Relaxed structures from a DFT study of these cases:
- a 2-atom Co cluster on TiN(111), with a full layer of O in the places of the next N
- a single Co adatom on TiN(111), with a full layer of O in the places of the next N
- a 3-atom Co cluster on TiN(111), with a full layer of O in the places of the next N
- a 4-atom Co cluster on TiN(111), with a full layer of O in the places of the next N
- a 5-atom Co cluster on TiN(111), with a full layer of O in the places of the next N
- a 6-atom Co cluster on TiN(111), with a full layer of O in the places of the next N

They can include metastable forms and reference structures, such as a clean host or a free molecule. Learned potentials proposed many of the starting structures, and made any amorphous part.

A slab (Co5N36O24Ti48, net moment 10 μB), relaxed in RPBE with the first 48 atoms held:
113
Lattice="10.3475 0 0 -5.1737 8.9612 0 0 0 27.7" pbc="T T F"
O 1.725 0 2
O 6.898 0 2
O -0.862 1.494 2
O 4.311 1.494 2
O 1.725 2.987 2
O 6.898 2.987 2
O -0.862 4.481 2
O 4.311 4.481 2
O -3.449 5.974 2
O 1.725 5.974 2
O -0.862 7.468 2
O 4.311 7.468 2
Ti 3.449 0 2.95
Ti 8.623 0 2.95
Ti 0.862 1.494 2.95
Ti 6.036 1.494 2.95
Ti -1.725 2.987 2.95
Ti 3.449 2.987 2.95
Ti 0.862 4.481 2.95
Ti 6.036 4.481 2.95
Ti -1.725 5.974 2.95
Ti 3.449 5.974 2.95
Ti -4.312 7.468 2.95
Ti 0.862 7.468 2.95
N 0 0 4.17
N 5.174 0 4.17
N 2.587 1.494 4.17
N 7.761 1.494 4.17
N 0 2.987 4.17
N 5.174 2.987 4.17
N -2.587 4.481 4.17
N 2.587 4.481 4.17
N 0 5.974 4.17
N 5.174 5.974 4.17
N -2.587 7.468 4.17
N 2.587 7.468 4.17
Ti 1.725 0 5.389
Ti 6.898 0 5.389
Ti -0.862 1.494 5.389
Ti 4.311 1.494 5.389
Ti 1.725 2.987 5.389
Ti 6.898 2.987 5.389
Ti -0.862 4.481 5.389
Ti 4.311 4.481 5.389
Ti -3.449 5.974 5.389
Ti 1.725 5.974 5.389
Ti -0.862 7.468 5.389
Ti 4.311 7.468 5.389
N 3.454 0.003 6.636
N 8.617 0.001 6.65
N 0.856 1.497 6.644
N 6.042 1.491 6.646
N 3.45 2.994 6.643
N 8.617 2.98 6.648
N 0.865 4.478 6.648
N 6.035 4.479 6.642
N -1.721 5.968 6.637
N 3.447 5.975 6.648
N 0.869 7.464 6.646
N 6.03 7.471 6.636
Ti 10.339 0 7.878
Ti 2.584 1.501 7.861
Ti 7.762 1.49 7.922
Ti -0.015 2.989 7.898
Ti 5.177 2.977 7.894
Ti -2.588 4.48 7.876
Ti 2.585 4.485 7.898
Ti 0.002 5.975 7.882
Ti 5.178 5.976 7.877
Ti -2.587 7.462 7.859
Ti 2.59 7.463 7.922
Ti 0.006 8.954 7.876
N 1.711 0.018 9.095
N 4.327 1.52 9.12
N 1.728 2.99 9.143
N 6.904 2.97 9.147
N -0.861 4.47 9.134
N 4.307 4.479 9.141
N 6.89 5.967 9.1
N -0.845 7.472 9.107
N 4.298 7.466 9.144
N 9.482 1.488 9.164
N 1.724 5.967 9.16
N 1.725 8.958 9.172
Ti 3.461 0.056 10.237
Ti -1.727 5.973 10.246
Ti 6.029 4.45 10.319
Ti 6.008 7.468 10.264
Ti 8.625 0 10.423
Ti 0.853 1.523 10.385
Ti 6.04 1.479 10.422
Ti 3.449 2.984 10.426
Ti 8.617 2.97 10.397
Ti 0.871 4.482 10.396
Ti 3.444 5.973 10.408
Ti 0.881 7.464 10.391
O -2.574 7.564 11.313
O 2.593 1.487 11.368
O 7.758 1.491 11.407
O -0.006 2.991 11.39
O 5.172 2.986 11.385
O 2.591 4.468 11.389
O 2.593 7.452 11.402
O -2.577 4.548 11.519
O -0.053 5.934 11.49
O 5.221 5.934 11.47
O -5.088 8.932 11.51
O -0.074 8.91 11.504
Co -3.805 8.09 12.907
Co -1.371 8.083 12.931
Co -1.443 5.72 12.98
Co 6.568 5.741 12.987
Co -2.594 6.879 14.559

A slab (Co6N36O24Ti48, net moment 14.5 μB), relaxed in r2SCAN+rVV10 with the first 48 atoms held:
114
Lattice="10.3475 0 0 -5.1737 8.9612 0 0 0 27.7" pbc="T T F"
O 1.725 0 2
O 6.898 0 2
O -0.862 1.494 2
O 4.311 1.494 2
O 1.725 2.987 2
O 6.898 2.987 2
O -0.862 4.481 2
O 4.311 4.481 2
O -3.449 5.974 2
O 1.725 5.974 2
O -0.862 7.468 2
O 4.311 7.468 2
Ti 3.449 0 2.95
Ti 8.623 0 2.95
Ti 0.862 1.494 2.95
Ti 6.036 1.494 2.95
Ti -1.725 2.987 2.95
Ti 3.449 2.987 2.95
Ti 0.862 4.481 2.95
Ti 6.036 4.481 2.95
Ti -1.725 5.974 2.95
Ti 3.449 5.974 2.95
Ti -4.312 7.468 2.95
Ti 0.862 7.468 2.95
N 0 0 4.17
N 5.174 0 4.17
N 2.587 1.494 4.17
N 7.761 1.494 4.17
N 0 2.987 4.17
N 5.174 2.987 4.17
N -2.587 4.481 4.17
N 2.587 4.481 4.17
N 0 5.974 4.17
N 5.174 5.974 4.17
N -2.587 7.468 4.17
N 2.587 7.468 4.17
Ti 1.725 0 5.389
Ti 6.898 0 5.389
Ti -0.862 1.494 5.389
Ti 4.311 1.494 5.389
Ti 1.725 2.987 5.389
Ti 6.898 2.987 5.389
Ti -0.862 4.481 5.389
Ti 4.311 4.481 5.389
Ti -3.449 5.974 5.389
Ti 1.725 5.974 5.389
Ti -0.862 7.468 5.389
Ti 4.311 7.468 5.389
N 8.624 0.002 6.615
N 0.861 1.493 6.61
N 6.042 1.496 6.617
N -1.726 2.991 6.613
N 3.452 2.989 6.612
N 0.861 4.486 6.61
N 6.036 4.482 6.616
N -1.73 5.973 6.612
N 3.448 5.979 6.613
N 0.867 7.473 6.612
N 6.032 7.465 6.617
N -1.72 8.956 6.609
Ti 0.004 0.003 7.834
Ti 5.177 0.007 7.835
Ti 2.593 1.485 7.83
Ti 0.002 2.989 7.826
Ti 5.172 2.987 7.832
Ti 2.586 4.483 7.824
Ti -0.008 5.989 7.829
Ti -2.593 7.47 7.835
Ti 7.773 1.499 7.854
Ti 7.756 4.481 7.851
Ti 5.165 5.97 7.853
Ti 2.592 7.472 7.851
N 4.328 1.493 9.049
N 1.721 2.994 9.03
N -3.456 8.946 9.049
N 6.899 0.002 9.073
N 9.477 1.498 9.07
N 6.905 2.995 9.079
N -0.869 4.477 9.059
N 4.313 4.491 9.069
N 1.733 5.978 9.058
N 6.897 5.974 9.071
N -0.856 7.458 9.058
N 4.301 7.465 9.079
Ti 0.86 1.498 10.192
Ti 3.449 2.994 10.191
Ti 0.845 4.515 10.233
Ti -1.719 8.951 10.198
Ti 6.071 1.508 10.263
Ti -1.715 2.99 10.328
Ti 6.054 4.497 10.305
Ti -1.713 5.957 10.288
Ti 3.446 5.971 10.329
Ti 6.011 7.446 10.261
Ti 0.874 7.452 10.288
Ti 3.43 8.957 10.303
O 2.605 1.461 11.21
O 7.776 1.5 11.276
O 0.07 3.016 11.325
O 2.525 4.433 11.325
O -2.582 4.481 11.268
O -0.003 5.976 11.257
O 5.158 5.962 11.275
O -2.594 7.452 11.339
O 2.58 7.462 11.267
O 0.014 8.958 11.337
O 0.001 0.03 11.357
O 5.144 3.001 11.356
Co 1.556 3.28 12.83
Co 0.544 0.705 13.111
Co 4.288 2.868 13.11
Co 4.696 0.366 13.158
Co -2.664 8.063 13.158
Co 2.666 1.356 13.256

A slab (Co6N36O24Ti48, net moment 14.3 μB), relaxed in r2SCAN+rVV10 with the first 48 atoms held:
114
Lattice="10.3475 0 0 -5.1737 8.9612 0 0 0 27.7" pbc="T T F"
O 1.725 0 2
O 6.898 0 2
O -0.862 1.494 2
O 4.311 1.494 2
O 1.725 2.987 2
O 6.898 2.987 2
O -0.862 4.481 2
O 4.311 4.481 2
O -3.449 5.974 2
O 1.725 5.974 2
O -0.862 7.468 2
O 4.311 7.468 2
Ti 3.449 0 2.95
Ti 8.623 0 2.95
Ti 0.862 1.494 2.95
Ti 6.036 1.494 2.95
Ti -1.725 2.987 2.95
Ti 3.449 2.987 2.95
Ti 0.862 4.481 2.95
Ti 6.036 4.481 2.95
Ti -1.725 5.974 2.95
Ti 3.449 5.974 2.95
Ti -4.312 7.468 2.95
Ti 0.862 7.468 2.95
N 0 0 4.17
N 5.174 0 4.17
N 2.587 1.494 4.17
N 7.761 1.494 4.17
N 0 2.987 4.17
N 5.174 2.987 4.17
N -2.587 4.481 4.17
N 2.587 4.481 4.17
N 0 5.974 4.17
N 5.174 5.974 4.17
N -2.587 7.468 4.17
N 2.587 7.468 4.17
Ti 1.725 0 5.389
Ti 6.898 0 5.389
Ti -0.862 1.494 5.389
Ti 4.311 1.494 5.389
Ti 1.725 2.987 5.389
Ti 6.898 2.987 5.389
Ti -0.862 4.481 5.389
Ti 4.311 4.481 5.389
Ti -3.449 5.974 5.389
Ti 1.725 5.974 5.389
Ti -0.862 7.468 5.389
Ti 4.311 7.468 5.389
N 3.451 -0.001 6.607
N 0.857 1.494 6.609
N 6.042 1.497 6.613
N -1.726 2.989 6.616
N 3.453 2.993 6.61
N 0.862 4.483 6.617
N 6.039 4.481 6.617
N -1.725 5.974 6.612
N 3.45 5.977 6.616
N 0.865 7.469 6.613
N 6.031 7.465 6.613
N 3.449 8.959 6.616
Ti 0.003 -0.001 7.838
Ti 5.181 0.008 7.821
Ti 2.583 1.502 7.828
Ti 0 2.986 7.833
Ti 5.176 2.986 7.838
Ti 2.591 4.482 7.832
Ti -0.001 5.98 7.835
Ti -2.596 7.466 7.819
Ti 7.768 1.492 7.853
Ti -2.58 4.489 7.852
Ti 5.175 5.971 7.853
Ti 2.579 7.467 7.852
N 4.328 1.502 9.036
N 1.716 3.004 9.044
N -0.854 7.454 9.045
N -3.464 8.953 9.036
N 9.472 1.492 9.069
N 6.891 2.985 9.075
N -0.868 4.482 9.071
N 4.32 4.492 9.069
N -3.439 5.968 9.075
N 1.727 5.98 9.071
N 4.317 7.473 9.074
N 1.725 8.95 9.075
Ti 3.443 0.014 10.142
Ti 0.854 1.497 10.2
Ti 3.452 2.998 10.199
Ti 6.053 1.461 10.274
Ti 8.594 2.979 10.294
Ti 0.842 4.519 10.25
Ti 6.044 4.487 10.306
Ti -1.73 5.967 10.321
Ti 3.474 5.998 10.294
Ti -4.288 7.438 10.273
Ti 0.875 7.469 10.323
Ti 3.444 8.958 10.305
O 2.575 1.513 11.206
O 7.758 1.486 11.272
O -0.012 2.99 11.336
O -2.579 4.479 11.266
O 2.589 4.491 11.336
O -0.008 5.984 11.269
O 5.178 5.971 11.273
O -2.517 7.519 11.335
O 2.58 7.458 11.267
O -0.083 8.924 11.334
O 5.175 2.947 11.356
O -5.142 8.937 11.357
Co -1.555 8.667 12.854
Co 0.884 0.116 13.105
Co 4.63 2.277 13.104
Co 0.476 2.608 13.154
Co 2.677 3.878 13.154
Co 2.509 1.628 13.259

A slab (Co6N36O24Ti48, net moment 14.6 μB), relaxed in r2SCAN+rVV10 with the first 48 atoms held:
114
Lattice="10.3475 0 0 -5.1737 8.9612 0 0 0 27.7" pbc="T T F"
O 1.725 0 2
O 6.898 0 2
O -0.862 1.494 2
O 4.311 1.494 2
O 1.725 2.987 2
O 6.898 2.987 2
O -0.862 4.481 2
O 4.311 4.481 2
O -3.449 5.974 2
O 1.725 5.974 2
O -0.862 7.468 2
O 4.311 7.468 2
Ti 3.449 0 2.95
Ti 8.623 0 2.95
Ti 0.862 1.494 2.95
Ti 6.036 1.494 2.95
Ti -1.725 2.987 2.95
Ti 3.449 2.987 2.95
Ti 0.862 4.481 2.95
Ti 6.036 4.481 2.95
Ti -1.725 5.974 2.95
Ti 3.449 5.974 2.95
Ti -4.312 7.468 2.95
Ti 0.862 7.468 2.95
N 0 0 4.17
N 5.174 0 4.17
N 2.587 1.494 4.17
N 7.761 1.494 4.17
N 0 2.987 4.17
N 5.174 2.987 4.17
N -2.587 4.481 4.17
N 2.587 4.481 4.17
N 0 5.974 4.17
N 5.174 5.974 4.17
N -2.587 7.468 4.17
N 2.587 7.468 4.17
Ti 1.725 0 5.389
Ti 6.898 0 5.389
Ti -0.862 1.494 5.389
Ti 4.311 1.494 5.389
Ti 1.725 2.987 5.389
Ti 6.898 2.987 5.389
Ti -0.862 4.481 5.389
Ti 4.311 4.481 5.389
Ti -3.449 5.974 5.389
Ti 1.725 5.974 5.389
Ti -0.862 7.468 5.389
Ti 4.311 7.468 5.389
N 8.623 0.002 6.614
N 0.861 1.492 6.609
N 6.04 1.495 6.615
N -1.727 2.99 6.612
N 3.451 2.988 6.609
N 0.86 4.484 6.607
N 6.035 4.481 6.614
N -1.73 5.973 6.612
N 3.448 5.978 6.612
N 0.867 7.471 6.612
N 6.033 7.465 6.615
N -1.721 8.956 6.608
Ti 0.003 0.003 7.831
Ti 5.175 0.005 7.832
Ti 2.592 1.485 7.826
Ti 7.77 1.499 7.85
Ti 0.001 2.988 7.823
Ti 5.171 2.987 7.83
Ti 2.586 4.481 7.822
Ti 7.755 4.479 7.847
Ti -0.008 5.987 7.826
Ti 5.165 5.969 7.85
Ti -2.591 7.469 7.832
Ti 2.591 7.471 7.847
N 4.328 1.492 9.048
N 1.721 2.994 9.033
N -3.455 8.947 9.048
N 6.899 0.002 9.071
N 9.475 1.499 9.069
N 6.905 2.996 9.079
N -0.87 4.476 9.059
N 4.313 4.493 9.069
N -3.45 5.975 9.071
N 1.734 5.979 9.059
N -0.855 7.457 9.059
N 4.301 7.467 9.079
Ti 0.859 1.497 10.188
Ti 3.449 2.993 10.188
Ti 0.845 4.514 10.233
Ti -1.718 8.951 10.197
Ti 6.07 1.507 10.259
Ti -1.719 2.991 10.323
Ti 6.052 4.497 10.301
Ti -1.713 5.957 10.284
Ti 3.447 5.975 10.324
Ti 6.01 7.447 10.258
Ti 0.875 7.452 10.284
Ti 3.43 8.958 10.299
O 2.604 1.466 11.214
O 7.776 1.502 11.275
O 0.069 3.016 11.326
O 2.528 4.436 11.326
O -2.583 4.485 11.267
O -0.002 5.978 11.257
O 5.16 5.964 11.275
O -2.593 7.452 11.337
O 2.582 7.467 11.267
O 0.017 8.96 11.337
O 0.002 0.035 11.353
O 5.144 3.003 11.353
Co 1.559 3.274 12.835
Co 0.544 0.702 13.111
Co 4.294 2.868 13.111
Co 4.701 0.361 13.161
Co -2.662 8.058 13.161
Co 2.671 1.348 13.263

A slab (Co6N36O24Ti48, net moment 14.5 μB), relaxed in r2SCAN+rVV10 with the first 48 atoms held:
114
Lattice="10.3475 0 0 -5.1737 8.9612 0 0 0 27.7" pbc="T T F"
O 1.725 0 2
O 6.898 0 2
O -0.862 1.494 2
O 4.311 1.494 2
O 1.725 2.987 2
O 6.898 2.987 2
O -0.862 4.481 2
O 4.311 4.481 2
O -3.449 5.974 2
O 1.725 5.974 2
O -0.862 7.468 2
O 4.311 7.468 2
Ti 3.449 0 2.95
Ti 8.623 0 2.95
Ti 0.862 1.494 2.95
Ti 6.036 1.494 2.95
Ti -1.725 2.987 2.95
Ti 3.449 2.987 2.95
Ti 0.862 4.481 2.95
Ti 6.036 4.481 2.95
Ti -1.725 5.974 2.95
Ti 3.449 5.974 2.95
Ti -4.312 7.468 2.95
Ti 0.862 7.468 2.95
N 0 0 4.17
N 5.174 0 4.17
N 2.587 1.494 4.17
N 7.761 1.494 4.17
N 0 2.987 4.17
N 5.174 2.987 4.17
N -2.587 4.481 4.17
N 2.587 4.481 4.17
N 0 5.974 4.17
N 5.174 5.974 4.17
N -2.587 7.468 4.17
N 2.587 7.468 4.17
Ti 1.725 0 5.389
Ti 6.898 0 5.389
Ti -0.862 1.494 5.389
Ti 4.311 1.494 5.389
Ti 1.725 2.987 5.389
Ti 6.898 2.987 5.389
Ti -0.862 4.481 5.389
Ti 4.311 4.481 5.389
Ti -3.449 5.974 5.389
Ti 1.725 5.974 5.389
Ti -0.862 7.468 5.389
Ti 4.311 7.468 5.389
N 0.857 1.492 6.607
N 6.041 1.496 6.611
N -1.726 2.988 6.615
N 3.453 2.991 6.607
N 0.862 4.481 6.615
N 6.039 4.481 6.615
N -1.726 5.972 6.611
N 3.449 5.976 6.615
N 0.865 7.468 6.611
N 6.031 7.465 6.611
N -1.724 8.96 6.606
N 3.448 8.959 6.615
Ti 5.179 0.005 7.816
Ti 2.583 1.502 7.824
Ti 7.766 1.491 7.849
Ti 0 2.983 7.829
Ti 5.174 2.985 7.835
Ti -2.582 4.487 7.849
Ti 2.591 4.479 7.828
Ti -0.002 5.978 7.832
Ti -2.594 7.465 7.816
Ti 2.579 7.467 7.848
Ti -5.172 8.96 7.836
Ti 5.174 5.969 7.85
N 4.328 1.502 9.035
N 1.716 3.003 9.046
N -0.853 7.453 9.048
N -3.464 8.952 9.035
N 9.472 1.492 9.069
N 6.891 2.985 9.075
N -0.867 4.481 9.069
N 4.321 4.492 9.069
N -3.438 5.97 9.074
N 1.728 5.979 9.07
N 4.318 7.474 9.075
N 1.723 8.95 9.074
Ti 3.444 0.011 10.139
Ti 0.855 1.497 10.199
Ti 3.452 2.996 10.199
Ti 0.842 4.519 10.247
Ti 6.053 1.464 10.27
Ti 8.594 2.979 10.289
Ti 6.045 4.487 10.303
Ti -1.729 5.966 10.317
Ti 3.473 5.997 10.29
Ti -4.291 7.439 10.27
Ti 0.875 7.469 10.319
Ti 3.442 8.958 10.301
O 2.577 1.512 11.211
O 7.761 1.488 11.272
O -0.013 2.992 11.335
O -2.578 4.481 11.266
O 2.59 4.495 11.335
O -0.007 5.987 11.269
O 5.18 5.971 11.272
O -2.519 7.518 11.333
O 2.582 7.46 11.267
O -0.077 8.928 11.333
O 5.177 2.948 11.355
O -5.14 8.939 11.354
Co -1.556 8.67 12.861
Co 0.876 0.12 13.11
Co 4.632 2.287 13.11
Co 0.474 2.617 13.159
Co 2.672 3.885 13.159
Co 2.506 1.634 13.269

A slab (Co6N36O24Ti48, net moment 13.1 μB), relaxed in r2SCAN+rVV10 with the first 48 atoms held:
114
Lattice="10.3475 0 0 -5.1737 8.9612 0 0 0 27.7" pbc="T T F"
O 1.725 0 2
O 6.898 0 2
O -0.862 1.494 2
O 4.311 1.494 2
O 1.725 2.987 2
O 6.898 2.987 2
O -0.862 4.481 2
O 4.311 4.481 2
O -3.449 5.974 2
O 1.725 5.974 2
O -0.862 7.468 2
O 4.311 7.468 2
Ti 3.449 0 2.95
Ti 8.623 0 2.95
Ti 0.862 1.494 2.95
Ti 6.036 1.494 2.95
Ti -1.725 2.987 2.95
Ti 3.449 2.987 2.95
Ti 0.862 4.481 2.95
Ti 6.036 4.481 2.95
Ti -1.725 5.974 2.95
Ti 3.449 5.974 2.95
Ti -4.312 7.468 2.95
Ti 0.862 7.468 2.95
N 0 0 4.17
N 5.174 0 4.17
N 2.587 1.494 4.17
N 7.761 1.494 4.17
N 0 2.987 4.17
N 5.174 2.987 4.17
N -2.587 4.481 4.17
N 2.587 4.481 4.17
N 0 5.974 4.17
N 5.174 5.974 4.17
N -2.587 7.468 4.17
N 2.587 7.468 4.17
Ti 1.725 0 5.389
Ti 6.898 0 5.389
Ti -0.862 1.494 5.389
Ti 4.311 1.494 5.389
Ti 1.725 2.987 5.389
Ti 6.898 2.987 5.389
Ti -0.862 4.481 5.389
Ti 4.311 4.481 5.389
Ti -3.449 5.974 5.389
Ti 1.725 5.974 5.389
Ti -0.862 7.468 5.389
Ti 4.311 7.468 5.389
N 3.448 0.004 6.61
N 8.627 0.002 6.615
N 0.861 1.49 6.614
N 6.035 1.497 6.614
N 3.453 2.986 6.616
N 8.622 2.983 6.61
N 0.866 4.475 6.605
N 6.033 4.478 6.613
N -1.727 5.974 6.604
N 3.454 5.974 6.613
N 0.865 7.474 6.605
N 6.032 7.47 6.613
Ti 5.171 0.002 7.829
Ti 2.585 1.496 7.848
Ti 7.759 1.491 7.848
Ti -0.002 2.985 7.829
Ti -2.585 4.478 7.816
Ti 2.59 4.484 7.823
Ti 0.007 5.975 7.811
Ti 5.181 5.973 7.846
Ti -2.586 7.47 7.814
Ti 2.59 7.464 7.823
Ti 5.178 2.991 7.856
Ti -5.169 8.958 7.855
N -0.864 4.465 9.032
N 1.748 5.974 9.043
N -0.864 7.486 9.032
N 6.905 0.012 9.063
N -0.859 1.499 9.078
N 4.316 1.488 9.077
N 1.732 2.975 9.063
N 6.888 2.99 9.077
N 4.314 4.476 9.078
N 6.876 5.975 9.052
N 4.313 7.472 9.077
N -3.46 8.96 9.077
Ti -1.742 5.977 10.134
Ti 0.883 4.471 10.175
Ti 0.887 7.476 10.18
Ti 3.412 0.023 10.265
Ti 8.633 0.021 10.296
Ti 0.851 1.5 10.32
Ti 6.026 1.492 10.319
Ti 3.462 2.966 10.294
Ti 8.587 2.967 10.264
Ti 6.037 4.471 10.317
Ti 3.496 5.976 10.266
Ti -4.313 7.479 10.315
O -0.018 5.981 11.188
O 2.577 1.495 11.265
O 7.752 1.493 11.266
O -0.022 3.017 11.338
O 5.177 2.99 11.268
O 5.194 5.975 11.279
O 2.577 7.479 11.346
O -0.024 8.938 11.338
O -5.172 8.96 11.267
O 2.576 4.464 11.352
O -2.55 4.553 11.362
O -2.559 7.396 11.36
Co -0.369 4.465 12.621
Co -0.356 7.526 12.648
Co -2.164 6.002 12.935
Co 1.932 4.9 13.123
Co 1.974 7.138 13.166
Co 0.112 5.997 14.232

A slab (Co6N36O24Ti48, net moment 13.8 μB), relaxed in RPBE with the first 48 atoms held:
114
Lattice="10.3475 0 0 -5.1737 8.9612 0 0 0 27.7" pbc="T T F"
O 1.725 0 2
O 6.898 0 2
O -0.862 1.494 2
O 4.311 1.494 2
O 1.725 2.987 2
O 6.898 2.987 2
O -0.862 4.481 2
O 4.311 4.481 2
O -3.449 5.974 2
O 1.725 5.974 2
O -0.862 7.468 2
O 4.311 7.468 2
Ti 3.449 0 2.95
Ti 8.623 0 2.95
Ti 0.862 1.494 2.95
Ti 6.036 1.494 2.95
Ti -1.725 2.987 2.95
Ti 3.449 2.987 2.95
Ti 0.862 4.481 2.95
Ti 6.036 4.481 2.95
Ti -1.725 5.974 2.95
Ti 3.449 5.974 2.95
Ti -4.312 7.468 2.95
Ti 0.862 7.468 2.95
N 0 0 4.17
N 5.174 0 4.17
N 2.587 1.494 4.17
N 7.761 1.494 4.17
N 0 2.987 4.17
N 5.174 2.987 4.17
N -2.587 4.481 4.17
N 2.587 4.481 4.17
N 0 5.974 4.17
N 5.174 5.974 4.17
N -2.587 7.468 4.17
N 2.587 7.468 4.17
Ti 1.725 0 5.389
Ti 6.898 0 5.389
Ti -0.862 1.494 5.389
Ti 4.311 1.494 5.389
Ti 1.725 2.987 5.389
Ti 6.898 2.987 5.389
Ti -0.862 4.481 5.389
Ti 4.311 4.481 5.389
Ti -3.449 5.974 5.389
Ti 1.725 5.974 5.389
Ti -0.862 7.468 5.389
Ti 4.311 7.468 5.389
N 8.624 0.002 6.645
N 0.862 1.492 6.642
N 6.039 1.495 6.647
N -1.727 2.99 6.644
N 3.451 2.987 6.642
N 0.861 4.483 6.64
N 6.034 4.48 6.645
N -1.729 5.973 6.643
N 3.448 5.977 6.644
N 0.866 7.471 6.643
N 6.033 7.465 6.647
N -1.722 8.958 6.641
Ti 0.002 0.002 7.882
Ti 5.174 0.004 7.882
Ti 2.591 1.487 7.881
Ti 7.769 1.497 7.902
Ti 0.001 2.987 7.875
Ti 5.171 2.986 7.882
Ti 2.586 4.48 7.874
Ti 7.754 4.48 7.895
Ti -0.007 5.986 7.879
Ti 5.166 5.969 7.902
Ti -2.59 7.469 7.882
Ti 2.591 7.473 7.895
N 6.901 0.001 9.143
N 4.324 1.492 9.125
N 9.477 1.497 9.14
N 1.721 2.993 9.109
N -0.871 4.478 9.129
N 4.312 4.489 9.14
N 1.731 5.98 9.129
N 6.896 5.972 9.143
N -0.858 7.46 9.132
N -3.454 8.949 9.125
N 6.904 2.993 9.151
N 4.303 7.466 9.151
Ti 0.852 1.497 10.293
Ti 3.451 2.998 10.293
Ti 0.847 4.508 10.333
Ti -1.719 8.95 10.3
Ti 6.061 1.501 10.356
Ti -1.726 2.99 10.41
Ti 6.047 4.491 10.394
Ti -1.717 5.957 10.375
Ti 3.448 5.978 10.411
Ti 6.018 7.45 10.355
Ti 0.874 7.454 10.375
Ti 3.436 8.958 10.393
O 2.599 1.472 11.338
O 7.773 1.501 11.391
O 0.054 3.017 11.448
O 2.534 4.449 11.448
O -2.585 4.482 11.388
O -0.001 5.975 11.374
O 5.16 5.967 11.391
O 2.584 7.466 11.388
O 0.006 0.028 11.487
O 5.147 2.995 11.487
O -2.59 7.449 11.475
O 0.018 8.955 11.475
Co 1.538 3.311 13.025
Co 4.672 0.292 13.339
Co 0.555 0.618 13.316
Co 4.361 2.816 13.316
Co -2.589 8.048 13.339
Co 2.644 1.394 13.41

A slab (Co6N36O24Ti48, net moment 13.1 μB), relaxed in RPBE with the first 48 atoms held:
114
Lattice="10.3475 0 0 -5.1737 8.9612 0 0 0 27.7" pbc="T T F"
O 1.725 0 2
O 6.898 0 2
O -0.862 1.494 2
O 4.311 1.494 2
O 1.725 2.987 2
O 6.898 2.987 2
O -0.862 4.481 2
O 4.311 4.481 2
O -3.449 5.974 2
O 1.725 5.974 2
O -0.862 7.468 2
O 4.311 7.468 2
Ti 3.449 0 2.95
Ti 8.623 0 2.95
Ti 0.862 1.494 2.95
Ti 6.036 1.494 2.95
Ti -1.725 2.987 2.95
Ti 3.449 2.987 2.95
Ti 0.862 4.481 2.95
Ti 6.036 4.481 2.95
Ti -1.725 5.974 2.95
Ti 3.449 5.974 2.95
Ti -4.312 7.468 2.95
Ti 0.862 7.468 2.95
N 0 0 4.17
N 5.174 0 4.17
N 2.587 1.494 4.17
N 7.761 1.494 4.17
N 0 2.987 4.17
N 5.174 2.987 4.17
N -2.587 4.481 4.17
N 2.587 4.481 4.17
N 0 5.974 4.17
N 5.174 5.974 4.17
N -2.587 7.468 4.17
N 2.587 7.468 4.17
Ti 1.725 0 5.389
Ti 6.898 0 5.389
Ti -0.862 1.494 5.389
Ti 4.311 1.494 5.389
Ti 1.725 2.987 5.389
Ti 6.898 2.987 5.389
Ti -0.862 4.481 5.389
Ti 4.311 4.481 5.389
Ti -3.449 5.974 5.389
Ti 1.725 5.974 5.389
Ti -0.862 7.468 5.389
Ti 4.311 7.468 5.389
N 3.448 0.005 6.644
N 8.627 0.002 6.648
N 0.861 1.49 6.647
N 6.035 1.497 6.647
N 3.453 2.986 6.649
N 8.622 2.983 6.644
N 0.865 4.475 6.639
N 6.034 4.477 6.646
N -1.726 5.974 6.637
N 3.453 5.974 6.645
N -4.314 7.471 6.646
N 0.865 7.473 6.638
Ti 5.172 0.001 7.883
Ti 2.585 1.496 7.905
Ti 7.759 1.49 7.904
Ti -0.001 2.986 7.884
Ti 5.178 2.99 7.909
Ti -2.584 4.479 7.872
Ti 2.59 4.484 7.876
Ti 0.006 5.974 7.87
Ti 5.181 5.974 7.899
Ti -2.585 7.47 7.871
Ti 2.59 7.465 7.875
Ti -5.169 8.959 7.91
N 6.906 0.013 9.134
N 1.732 2.976 9.136
N -0.864 4.467 9.11
N 4.315 4.475 9.15
N 1.747 5.973 9.112
N 6.876 5.974 9.125
N -0.865 7.482 9.108
N 4.314 7.473 9.149
N -0.859 1.5 9.153
N 4.314 1.487 9.152
N 6.888 2.989 9.151
N -3.459 8.96 9.153
Ti -1.75 5.975 10.238
Ti 0.889 4.468 10.267
Ti 0.894 7.48 10.261
Ti 3.417 0.015 10.364
Ti 8.632 0.022 10.388
Ti 0.854 1.498 10.415
Ti 6.028 1.491 10.411
Ti 3.459 2.968 10.389
Ti 8.59 2.973 10.362
Ti 6.034 4.472 10.411
Ti 3.489 5.975 10.353
Ti -4.314 7.476 10.411
O -0.014 5.984 11.327
O 2.579 1.491 11.39
O 7.753 1.495 11.39
O 5.176 2.989 11.393
O 5.183 5.974 11.397
O 5.174 8.958 11.394
O -0.022 3.015 11.482
O 2.578 4.47 11.488
O -2.568 4.553 11.48
O -2.568 7.393 11.489
O 2.573 7.474 11.483
O -0.019 8.933 11.48
Co -0.282 4.471 12.8
Co -0.252 7.505 12.824
Co -2.075 6.015 13.145
Co 2.006 4.958 13.311
Co 2.082 7.141 13.394
Co 0.188 5.994 14.461
